Relaxed crystal structures

Hf5Zr15O37S (P1), relaxed in r2SCANh:
{"group": "P1", "cell": {"a": 7.872, "b": 8.532, "c": 11.776, "alpha": 70.68, "beta": 109.8, "gamma": 91.33}, "sites": [["Zr", "1a", 0.9732, 0.1882, 0.8854], ["Zr", "1a", 0.3777, 0.579, 0.6868], ["Zr", "1a", 0.7744, 0.9835, 0.4848], ["Zr", "1a", 0.1729, 0.3859, 0.2835], ["Hf", "1a", 0.5571, 0.7833, 0.0803], ["Zr", "1a", 0.0052, 0.2941, 0.5781], ["Zr", "1a", 0.4024, 0.6978, 0.3801], ["Zr", "1a", 0.8075, 0.0926, 0.1793], ["Zr", "1a", 0.2111, 0.4968, 0.9796], ["Hf", "1a", 0.616, 0.8977, 0.783], ["Hf", "1a", 0.0026, 0.7998, 0.1272], ["Zr", "1a", 0.4209, 0.2078, 0.9106], ["Zr", "1a", 0.8231, 0.6119, 0.7141], ["Zr", "1a", 0.2291, 0.0142, 0.5081], ["Zr", "1a", 0.6203, 0.4132, 0.3121], ["Hf", "1a", 0.5919, 0.3024, 0.6161], ["Zr", "1a", 0.9905, 0.7009, 0.4218], ["Zr", "1a", 0.3896, 0.0994, 0.2176], ["Zr", "1a", 0.7874, 0.5003, 0.0197], ["Hf", "1a", 0.2016, 0.8971, 0.7987], ["S", "1a", 0.1829, 0.9123, 0.9949], ["O", "1a", 0.1612, 0.4893, 0.5775], ["O", "1a", 0.5605, 0.8902, 0.3782], ["O", "1a", 0.9604, 0.2908, 0.1774], ["O", "1a", 0.3862, 0.6743, 0.9627], ["O", "1a", 0.8926, 0.0594, 0.0395], ["O", "1a", 0.2901, 0.4582, 0.835], ["O", "1a", 0.706, 0.8684, 0.6453], ["O", "1a", 0.0993, 0.2644, 0.4407], ["O", "1a", 0.492, 0.6675, 0.2397], ["O", "1a", 0.2255, 0.9053, 0.2351], ["O", "1a", 0.6337, 0.3053, 0.0165], ["O", "1a", 0.0444, 0.7055, 0.8174], ["O", "1a", 0.4479, 0.1015, 0.6222], ["O", "1a", 0.8329, 0.5051, 0.4224], ["O", "1a", 0.5041, 0.3273, 0.756], ["O", "1a", 0.8982, 0.7297, 0.5586], ["O", "1a", 0.3054, 0.1351, 0.3565], ["O", "1a", 0.7055, 0.5367, 0.1608], ["O", "1a", 0.9385, 0.4196, 0.9091], ["O", "1a", 0.3469, 0.8202, 0.7046], ["O", "1a", 0.736, 0.2177, 0.5094], ["O", "1a", 0.1235, 0.6175, 0.3102], ["O", "1a", 0.5462, 0.0143, 0.1111], ["O", "1a", 0.1508, 0.1701, 0.7756], ["O", "1a", 0.5576, 0.5751, 0.5822], ["O", "1a", 0.9522, 0.9682, 0.3789], ["O", "1a", 0.356, 0.3775, 0.1821], ["O", "1a", 0.757, 0.7773, 0.9854], ["O", "1a", 0.8551, 0.3695, 0.6928], ["O", "1a", 0.2605, 0.7749, 0.4916], ["O", "1a", 0.6582, 0.1778, 0.2889], ["O", "1a", 0.0562, 0.5759, 0.0909], ["O", "1a", 0.466, 0.9796, 0.8799], ["O", "1a", 0.2487, 0.2313, 0.0185], ["O", "1a", 0.6464, 0.6252, 0.8176], ["O", "1a", 0.0445, 0.0206, 0.6085], ["O", "1a", 0.4386, 0.4249, 0.4162]]}

Hf5Zr15O37S (P1), relaxed in r2SCANh:
{"group": "P1", "cell": {"a": 8.052, "b": 8.616, "c": 11.653, "alpha": 70.7, "beta": 110.14, "gamma": 92.06}, "sites": [["Zr", "1a", 0.98, 0.17, 0.884], ["Zr", "1a", 0.4131, 0.6118, 0.7007], ["Zr", "1a", 0.8099, 1.0123, 0.5002], ["Zr", "1a", 0.206, 0.4137, 0.3009], ["Hf", "1a", 0.6099, 0.8132, 0.1051], ["Zr", "1a", 0.0415, 0.3229, 0.5948], ["Zr", "1a", 0.4415, 0.7255, 0.3953], ["Zr", "1a", 0.8463, 0.1244, 0.1942], ["Zr", "1a", 0.2682, 0.5217, 0.9974], ["Hf", "1a", 0.6397, 0.9209, 0.797], ["Hf", "1a", 0.0583, 0.834, 0.1349], ["Zr", "1a", 0.4653, 0.2357, 0.9315], ["Zr", "1a", 0.8547, 0.6473, 0.7239], ["Zr", "1a", 0.2593, 0.0407, 0.5289], ["Zr", "1a", 0.6554, 0.4373, 0.3343], ["Hf", "1a", 0.6216, 0.3266, 0.6336], ["Zr", "1a", 1.0278, 0.7284, 0.4355], ["Zr", "1a", 0.4284, 0.1289, 0.2374], ["Zr", "1a", 0.8153, 0.5363, 0.0438], ["Hf", "1a", 0.2282, 0.9234, 0.8321], ["S", "1a", 0.9748, 0.4156, 0.9408], ["O", "1a", 0.1844, 0.5253, 0.6055], ["O", "1a", 0.5795, 0.9285, 0.4072], ["O", "1a", 0.9742, 0.3315, 0.2121], ["O", "1a", 0.3843, 0.7347, 1.0045], ["O", "1a", 0.9398, 0.0779, 0.0629], ["O", "1a", 0.3681, 0.494, 0.8695], ["O", "1a", 0.7624, 0.8966, 0.674], ["O", "1a", 0.1622, 0.2926, 0.4738], ["O", "1a", 0.5618, 0.6967, 0.2756], ["O", "1a", 0.2851, 0.9241, 0.2236], ["O", "1a", 0.6812, 0.3245, 0.0332], ["O", "1a", 0.0953, 0.7167, 0.8248], ["O", "1a", 0.4914, 0.1184, 0.6315], ["O", "1a", 0.887, 0.522, 0.4275], ["O", "1a", 0.0932, 0.9372, 0.9519], ["O", "1a", 0.5172, 0.3551, 0.7607], ["O", "1a", 0.9071, 0.7565, 0.5583], ["O", "1a", 0.3047, 0.1582, 0.3578], ["O", "1a", 0.698, 0.5586, 0.1641], ["O", "1a", 0.3777, 0.8463, 0.7278], ["O", "1a", 0.7761, 0.2428, 0.5262], ["O", "1a", 0.1764, 0.6487, 0.3296], ["O", "1a", 0.5937, 0.0348, 0.1339], ["O", "1a", 0.1824, 0.1911, 0.799], ["O", "1a", 0.5882, 0.6057, 0.5988], ["O", "1a", 0.9834, 0.9969, 0.3952], ["O", "1a", 0.387, 0.4075, 0.2031], ["O", "1a", 0.7822, 0.805, 1.004], ["O", "1a", 0.8793, 0.3899, 0.6993], ["O", "1a", 0.29, 0.8064, 0.5048], ["O", "1a", 0.6884, 0.2047, 0.305], ["O", "1a", 0.0827, 0.6069, 0.1097], ["O", "1a", 0.4904, 1.0048, 0.9021], ["O", "1a", 0.3158, 0.249, 0.0412], ["O", "1a", 0.6785, 0.6563, 0.8337], ["O", "1a", 0.0802, 0.0445, 0.6293], ["O", "1a", 0.4789, 0.4483, 0.4344]]}

Hf4Zr16O37S (P1), relaxed in r2SCAN:
{"group": "P1", "cell": {"a": 8.074, "b": 8.634, "c": 11.685, "alpha": 70.66, "beta": 110.14, "gamma": 92.1}, "sites": [["Zr", "1a", 0.98, 0.17, 0.884], ["Zr", "1a", 0.4137, 0.6116, 0.7002], ["Zr", "1a", 0.8105, 0.0119, 0.4999], ["Zr", "1a", 0.2066, 0.4137, 0.3006], ["Hf", "1a", 0.6109, 0.8129, 0.1049], ["Zr", "1a", 0.042, 0.3224, 0.5945], ["Zr", "1a", 0.4419, 0.725, 0.3949], ["Zr", "1a", 0.8468, 0.124, 0.1941], ["Zr", "1a", 0.2692, 0.5208, 0.9973], ["Hf", "1a", 0.6404, 0.9203, 0.7968], ["Hf", "1a", 0.0588, 0.8338, 0.1352], ["Zr", "1a", 0.4666, 0.2355, 0.9317], ["Zr", "1a", 0.8549, 0.6463, 0.7241], ["Zr", "1a", 0.2605, 0.0405, 0.5289], ["Zr", "1a", 0.6561, 0.437, 0.3345], ["Hf", "1a", 0.6221, 0.3266, 0.6335], ["Zr", "1a", 0.0286, 0.7283, 0.4358], ["Zr", "1a", 0.4291, 0.1288, 0.2376], ["Zr", "1a", 0.8164, 0.5365, 0.0439], ["Zr", "1a", 0.2281, 0.9234, 0.8322], ["S", "1a", 0.9757, 0.4151, 0.9412], ["O", "1a", 0.1851, 0.5248, 0.6056], ["O", "1a", 0.5802, 0.928, 0.4072], ["O", "1a", 0.9753, 0.331, 0.2121], ["O", "1a", 0.3857, 0.7333, 0.0057], ["O", "1a", 0.94, 0.0778, 0.063], ["O", "1a", 0.369, 0.4939, 0.8692], ["O", "1a", 0.7636, 0.8966, 0.6742], ["O", "1a", 0.1633, 0.2931, 0.4736], ["O", "1a", 0.5627, 0.6969, 0.2754], ["O", "1a", 0.2852, 0.9242, 0.2234], ["O", "1a", 0.6818, 0.3246, 0.0332], ["O", "1a", 0.0961, 0.7155, 0.825], ["O", "1a", 0.4923, 0.1185, 0.6315], ["O", "1a", 0.8875, 0.5219, 0.4276], ["O", "1a", 0.0932, 0.9369, 0.9526], ["O", "1a", 0.5184, 0.3546, 0.7608], ["O", "1a", 0.9081, 0.756, 0.5588], ["O", "1a", 0.3057, 0.1578, 0.3579], ["O", "1a", 0.7001, 0.5584, 0.1648], ["O", "1a", 0.3795, 0.8458, 0.7269], ["O", "1a", 0.7765, 0.2423, 0.5263], ["O", "1a", 0.1766, 0.6485, 0.3294], ["O", "1a", 0.5945, 0.034, 0.1341], ["O", "1a", 0.1825, 0.1922, 0.7989], ["O", "1a", 0.5888, 0.6058, 0.5985], ["O", "1a", 0.9836, 0.9963, 0.3948], ["O", "1a", 0.3879, 0.4073, 0.2031], ["O", "1a", 0.783, 0.805, 0.0037], ["O", "1a", 0.8792, 0.3898, 0.6993], ["O", "1a", 0.2905, 0.8063, 0.5043], ["O", "1a", 0.6892, 0.2047, 0.305], ["O", "1a", 0.0834, 0.6071, 0.1097], ["O", "1a", 0.4923, 0.0047, 0.9023], ["O", "1a", 0.317, 0.2486, 0.0413], ["O", "1a", 0.6795, 0.6557, 0.8338], ["O", "1a", 0.0805, 0.0451, 0.628], ["O", "1a", 0.4796, 0.4481, 0.4344]]}

Hf4Zr16O37S (P1), relaxed in r2SCAN:
{"group": "P1", "cell": {"a": 7.886, "b": 8.557, "c": 11.81, "alpha": 70.6, "beta": 109.74, "gamma": 91.37}, "sites": [["Zr", "1a", 0.9732, 0.1882, 0.8854], ["Hf", "1a", 0.375, 0.5758, 0.6858], ["Hf", "1a", 0.7725, 0.9805, 0.4834], ["Zr", "1a", 0.1707, 0.3836, 0.282], ["Zr", "1a", 0.5524, 0.782, 0.0791], ["Zr", "1a", 0.0018, 0.2915, 0.5766], ["Zr", "1a", 0.3993, 0.6966, 0.3791], ["Zr", "1a", 0.8043, 0.0912, 0.1779], ["Zr", "1a", 0.2081, 0.4942, 0.9785], ["Zr", "1a", 0.6121, 0.8919, 0.7815], ["Zr", "1a", 0.0003, 0.7966, 0.1257], ["Zr", "1a", 0.4171, 0.2054, 0.9099], ["Hf", "1a", 0.8178, 0.609, 0.7125], ["Zr", "1a", 0.2258, 0.0115, 0.5064], ["Zr", "1a", 0.6181, 0.41, 0.3114], ["Zr", "1a", 0.5866, 0.3007, 0.6145], ["Zr", "1a", 0.9882, 0.6974, 0.4227], ["Hf", "1a", 0.3894, 0.0975, 0.2177], ["Zr", "1a", 0.7843, 0.4976, 0.0185], ["Zr", "1a", 0.1954, 0.8945, 0.7965], ["S", "1a", 0.1835, 0.911, 0.9945], ["O", "1a", 0.1592, 0.4864, 0.5774], ["O", "1a", 0.5575, 0.8895, 0.3776], ["O", "1a", 0.9573, 0.2884, 0.176], ["O", "1a", 0.3833, 0.6703, 0.9614], ["O", "1a", 0.8872, 0.0587, 0.0367], ["O", "1a", 0.2863, 0.4562, 0.8335], ["O", "1a", 0.7036, 0.8652, 0.643], ["O", "1a", 0.0968, 0.2626, 0.4393], ["O", "1a", 0.4898, 0.6648, 0.2396], ["O", "1a", 0.2249, 0.9045, 0.2337], ["O", "1a", 0.6297, 0.3033, 0.0157], ["O", "1a", 0.0376, 0.7023, 0.8167], ["O", "1a", 0.4428, 0.0983, 0.621], ["O", "1a", 0.8299, 0.5022, 0.4224], ["O", "1a", 0.5001, 0.3259, 0.7554], ["O", "1a", 0.8943, 0.7269, 0.5581], ["O", "1a", 0.3018, 0.1324, 0.3545], ["O", "1a", 0.7049, 0.5329, 0.161], ["O", "1a", 0.9346, 0.4177, 0.9074], ["O", "1a", 0.3415, 0.8147, 0.7022], ["O", "1a", 0.7333, 0.2133, 0.5073], ["O", "1a", 0.1202, 0.6151, 0.3099], ["O", "1a", 0.5422, 0.0135, 0.1123], ["O", "1a", 0.1469, 0.1693, 0.7738], ["O", "1a", 0.5548, 0.5754, 0.5817], ["O", "1a", 0.9479, 0.965, 0.3778], ["O", "1a", 0.3549, 0.3735, 0.1812], ["O", "1a", 0.7543, 0.7725, 0.9834], ["O", "1a", 0.8525, 0.3687, 0.6924], ["O", "1a", 0.2574, 0.7718, 0.4909], ["O", "1a", 0.6558, 0.1745, 0.2886], ["O", "1a", 0.0553, 0.5721, 0.0895], ["O", "1a", 0.4638, 0.979, 0.8789], ["O", "1a", 0.2447, 0.2281, 0.0187], ["O", "1a", 0.6414, 0.6186, 0.815], ["O", "1a", 0.0387, 0.0186, 0.605], ["O", "1a", 0.4348, 0.4234, 0.4138]]}
